Relaxed structures: P-3m1 SrMg2Bi2(0001) on Fm-3m Cs2SnCl6(111)

7 cells of SrMg2Bi2(0001) on 3 of Cs2SnCl6(111), with [1-540] along [1-21]; the film is strained by −0.7% and −0.7% in the plane and +0.5% along its normal. The learned potential PET-MAD placed the film on the substrate, for up to three pairs of terminations. DFT then relaxed up to 6 Å on each side of the interface, with the rest of the substrate held and the rest of the film rigid, and the same atoms of each slab alone.

The interface (42 Bi, 72 Cl, 24 Cs, 42 Mg, 12 Sn and 21 Sr atoms), relaxed in r2SCAN+rVV10:
213
Lattice="0 12.5997 0 -10.9116 -6.2998 0 0 0 60.48" pbc="T T F"
Cl -9.179 -5.293 7.531
Cs -3.638 -2.099 7.518
Cl -7.278 -2.005 7.529
Cl -9.015 1.004 7.534
Cl -5.541 1.007 7.531
Cl -1.741 1.004 7.534
Cs -7.275 4.2 7.518
Cs -0.001 4.2 7.518
Cl -3.641 4.295 7.529
Cl -5.378 7.304 7.534
Cl -1.904 7.307 7.531
Cl -0.003 10.595 7.529
Sn -7.277 0.001 8.931
Sn -0.003 0.001 8.931
Sn -3.64 6.3 8.931
Cl -9.005 -0.998 10.364
Cl -5.547 -0.997 10.363
Cl -1.731 -0.998 10.364
Cl -7.277 1.997 10.364
Cl -0.002 1.997 10.364
Cl -9.184 5.303 10.363
Cl -5.368 5.302 10.364
Cl -1.909 5.303 10.363
Cl -3.64 8.297 10.364
Cs -7.272 -4.195 10.464
Cs -10.909 2.105 10.464
Cs -3.634 2.105 10.464
Cs -7.274 0 13.435
Cs 0 0 13.435
Cs -3.637 6.3 13.435
Cl -9.008 -3.199 13.505
Cl -5.541 -3.199 13.505
Cl -3.637 0.098 13.505
Cl -9.178 3.101 13.505
Cl -5.371 3.101 13.505
Cl -1.904 3.101 13.505
Cl -7.274 6.398 13.505
Cl 0 6.398 13.505
Cl -1.734 9.401 13.505
Sn -7.274 -4.2 14.92
Sn -3.637 2.1 14.92
Sn 0 8.4 14.92
Cl -9.008 -5.201 16.336
Cl -7.274 -2.198 16.336
Cl -9.178 1.099 16.336
Cl -5.371 1.099 16.336
Cl -1.904 1.099 16.336
Cl -3.637 4.102 16.336
Cl -5.541 7.399 16.336
Cl -1.734 7.399 16.336
Cl 0 10.402 16.336
Cs -3.637 -2.1 16.405
Cs -7.274 4.2 16.405
Cs 0 4.2 16.405
Cs -7.274 -4.2 19.375
Cl -9.178 -1.099 19.444
Cl -5.371 -1.099 19.444
Cl -1.904 -1.099 19.444
Cs -3.637 2.1 19.375
Cl -7.274 2.198 19.444
Cl 0 2.198 19.444
Cl -9.008 5.201 19.444
Cl -5.541 5.201 19.444
Cl -1.734 5.201 19.444
Cs 0 8.4 19.375
Cl -3.637 8.498 19.444
Sn -3.637 -2.1 20.86
Sn -7.274 4.2 20.86
Sn 0 4.2 20.86
Cl -9.178 -3.101 22.275
Cl -5.371 -3.101 22.275
Cl -3.637 -0.098 22.275
Cs -7.274 0 22.345
Cs 0 0 22.345
Cl -9.008 3.199 22.275
Cl -5.541 3.199 22.275
Cl -1.734 3.199 22.275
Cl -7.274 6.202 22.275
Cl 0 6.202 22.275
Cs -3.637 6.3 22.345
Cl -1.904 9.499 22.275
Cl -9.076 1.009 25.119
Cs -7.429 4.276 25.098
Cl -9.099 -5.14 25.309
Cs -10.892 -2.098 25.25
Cs -3.66 -1.969 25.336
Cl -5.497 1.135 25.333
Cl -2.092 7.261 25.309
Cl -7.236 -1.97 25.36
Cl -0.086 10.653 25.486
Cl -3.984 4.31 25.568
Cl -1.833 1.158 25.726
Cl -5.493 7.374 25.767
Sn -7.331 0.15 26.771
Sn -10.774 -6.162 26.917
Sn -3.659 6.29 26.94
Cs -10.88 1.642 27.794
Cl -1.889 5.12 28.123
Cs -7.201 -3.706 28.228
Cl -7.878 3.133 28.155
Cs -4.189 2.202 28.349
Cl -3.283 8.278 28.5
Cl -9.54 -1.188 28.913
Cl -5.066 -1.179 28.854
Cl -5.083 5.637 28.991
Cl -0.415 10.728 29.42
Cl -0.746 2.148 29.589
Cl -8.413 6.377 29.946
Mg -8.94 4.025 30.029
Mg -3.427 6.86 30.649
Mg -9.76 -4.623 31.118
Mg -5.516 -1.447 31.193
Mg -10.052 -0.82 31.224
Mg -2.108 2.211 31.66
Mg -1.044 10.413 31.71
Bi -6.876 3.494 32.088
Bi -9.694 2.093 32.249
Bi -8.047 -2.557 32.348
Bi -4.857 1.223 32.314
Bi -1.9 5.019 32.323
Bi -3.585 9.249 32.374
Bi -0.401 0.286 33.002
Sr -7.591 0.322 34.363
Sr -10.683 -3.171 34.532
Sr -1.437 7.534 34.523
Sr -3.039 -0.639 34.607
Sr -4.411 3.851 34.559
Sr -9.178 4.704 34.625
Sr -6.056 8.515 34.584
Bi -5.544 -1.494 36.583
Bi -10.22 -0.594 36.583
Bi -2.426 2.106 36.583
Bi -7.103 3.006 36.583
Bi -3.985 6.606 36.583
Bi -8.662 7.506 36.583
Bi -0.868 10.206 36.583
Mg -8.142 -2.394 37.553
Mg -0.348 0.306 37.553
Mg -5.025 1.206 37.553
Mg -9.701 2.106 37.553
Mg -1.907 4.806 37.553
Mg -6.583 5.706 37.553
Mg -3.466 9.306 37.553
Mg -5.543 -1.493 39.538
Mg -10.22 -0.593 39.538
Mg -2.425 2.107 39.538
Mg -7.102 3.007 39.538
Mg -3.984 6.607 39.538
Mg -8.661 7.507 39.538
Mg -0.867 10.207 39.538
Bi -8.141 -2.393 40.508
Bi -0.347 0.307 40.508
Bi -5.024 1.207 40.508
Bi -9.7 2.107 40.508
Bi -1.906 4.806 40.508
Bi -6.582 5.706 40.508
Bi -3.465 9.306 40.508
Sr -10.74 -3.294 42.535
Sr -2.946 -0.594 42.535
Sr -7.622 0.306 42.535
Sr -4.505 3.906 42.535
Sr -9.181 4.806 42.535
Sr -1.387 7.506 42.535
Sr -6.063 8.406 42.535
Bi -5.544 -1.494 44.56
Bi -10.22 -0.594 44.56
Bi -2.426 2.106 44.56
Bi -7.103 3.006 44.56
Bi -3.985 6.606 44.56
Bi -8.662 7.506 44.56
Bi -0.868 10.206 44.56
Mg -8.142 -2.394 45.53
Mg -0.348 0.306 45.53
Mg -5.025 1.206 45.53
Mg -9.701 2.106 45.53
Mg -1.907 4.806 45.53
Mg -6.583 5.706 45.53
Mg -3.466 9.306 45.53
Mg -5.543 -1.493 47.516
Mg -10.22 -0.593 47.516
Mg -2.425 2.107 47.516
Mg -7.102 3.007 47.516
Mg -3.984 6.607 47.516
Mg -8.661 7.507 47.516
Mg -0.867 10.207 47.516
Bi -8.141 -2.393 48.486
Bi -0.347 0.307 48.486
Bi -5.024 1.207 48.486
Bi -9.7 2.107 48.486
Bi -1.906 4.806 48.486
Bi -6.582 5.706 48.486
Bi -3.465 9.306 48.486
Sr -10.736 -3.292 50.527
Sr -2.942 -0.592 50.527
Sr -7.618 0.308 50.527
Sr -4.5 3.908 50.527
Sr -9.177 4.808 50.527
Sr -1.383 7.508 50.527
Sr -6.059 8.408 50.527
Bi -5.543 -1.493 52.668
Bi -10.22 -0.593 52.668
Bi -2.426 2.107 52.668
Bi -7.102 3.007 52.668
Bi -3.984 6.606 52.668
Bi -8.661 7.506 52.668
Bi -0.867 10.206 52.668
Mg -8.144 -2.391 53.261
Mg -0.35 0.309 53.261
Mg -5.026 1.209 53.261
Mg -9.702 2.109 53.261
Mg -1.908 4.809 53.261
Mg -6.585 5.709 53.261
Mg -3.467 9.309 53.261

The strained slab of P-3m1 SrMg2Bi2(0001) alone (42 Bi, 42 Mg and 21 Sr atoms), relaxed in r2SCAN+rVV10:
105
Lattice="0 12.5997 0 -10.9116 -6.2998 0 0 0 34.56" pbc="T T F"
Mg -8.839 -4.916 6.537
Mg -5.721 -1.316 6.537
Mg -10.397 -0.416 6.537
Mg -2.603 2.284 6.537
Mg -7.28 3.183 6.537
Mg -4.162 6.783 6.537
Mg -1.044 10.383 6.537
Bi -8.319 -2.216 7.157
Bi -0.525 0.484 7.157
Bi -5.202 1.384 7.157
Bi -9.878 2.284 7.157
Bi -2.084 4.984 7.157
Bi -6.761 5.884 7.157
Bi -3.643 9.484 7.157
Sr -3.122 -0.417 9.306
Sr -7.798 0.483 9.306
Sr -0.004 3.183 9.306
Sr -4.681 4.083 9.306
Sr -9.357 4.983 9.306
Sr -1.563 7.683 9.306
Sr -6.24 8.582 9.306
Bi -8.837 -4.916 11.328
Bi -5.719 -1.316 11.328
Bi -10.396 -0.416 11.328
Bi -2.602 2.284 11.328
Bi -7.278 3.184 11.328
Bi -4.16 6.784 11.328
Bi -1.043 10.384 11.328
Mg -8.317 -2.215 12.298
Mg -0.523 0.484 12.298
Mg -5.2 1.384 12.298
Mg -9.876 2.284 12.298
Mg -2.082 4.984 12.298
Mg -6.759 5.884 12.298
Mg -3.641 9.484 12.298
Mg -8.836 -4.915 14.284
Mg -5.718 -1.315 14.284
Mg -10.395 -0.415 14.284
Mg -2.601 2.285 14.284
Mg -7.277 3.185 14.284
Mg -4.16 6.785 14.284
Mg -1.042 10.385 14.284
Bi -8.316 -2.215 15.254
Bi -0.522 0.485 15.254
Bi -5.199 1.385 15.254
Bi -9.875 2.285 15.254
Bi -2.081 4.985 15.254
Bi -6.758 5.885 15.254
Bi -3.64 9.484 15.254
Sr -3.121 -0.416 17.28
Sr -7.797 0.484 17.28
Sr -0.003 3.184 17.28
Sr -4.68 4.084 17.28
Sr -9.356 4.984 17.28
Sr -1.562 7.684 17.28
Sr -6.239 8.584 17.28
Bi -8.837 -4.916 19.306
Bi -5.719 -1.316 19.306
Bi -10.396 -0.416 19.306
Bi -2.602 2.284 19.306
Bi -7.278 3.184 19.306
Bi -4.16 6.784 19.306
Bi -1.043 10.384 19.306
Mg -8.317 -2.215 20.276
Mg -0.523 0.484 20.276
Mg -5.2 1.384 20.276
Mg -9.876 2.284 20.276
Mg -2.082 4.984 20.276
Mg -6.759 5.884 20.276
Mg -3.641 9.484 20.276
Mg -8.836 -4.915 22.262
Mg -5.718 -1.315 22.262
Mg -10.395 -0.415 22.262
Mg -2.601 2.285 22.262
Mg -7.277 3.185 22.262
Mg -4.16 6.785 22.262
Mg -1.042 10.385 22.262
Bi -8.316 -2.215 23.232
Bi -0.522 0.485 23.232
Bi -5.199 1.385 23.232
Bi -9.875 2.285 23.232
Bi -2.081 4.985 23.232
Bi -6.758 5.885 23.232
Bi -3.64 9.484 23.232
Sr -3.117 -0.414 25.272
Sr -7.793 0.486 25.272
Sr 0.001 3.186 25.272
Sr -4.676 4.086 25.272
Sr -9.352 4.986 25.272
Sr -1.558 7.686 25.272
Sr -6.234 8.586 25.272
Bi -8.836 -4.915 27.413
Bi -5.718 -1.315 27.413
Bi -10.395 -0.415 27.413
Bi -2.601 2.285 27.413
Bi -7.277 3.185 27.413
Bi -4.16 6.785 27.413
Bi -1.042 10.384 27.413
Mg -8.319 -2.213 28.006
Mg -0.525 0.487 28.006
Mg -5.201 1.387 28.006
Mg -9.878 2.287 28.006
Mg -2.084 4.987 28.006
Mg -6.76 5.887 28.006
Mg -3.642 9.487 28.006
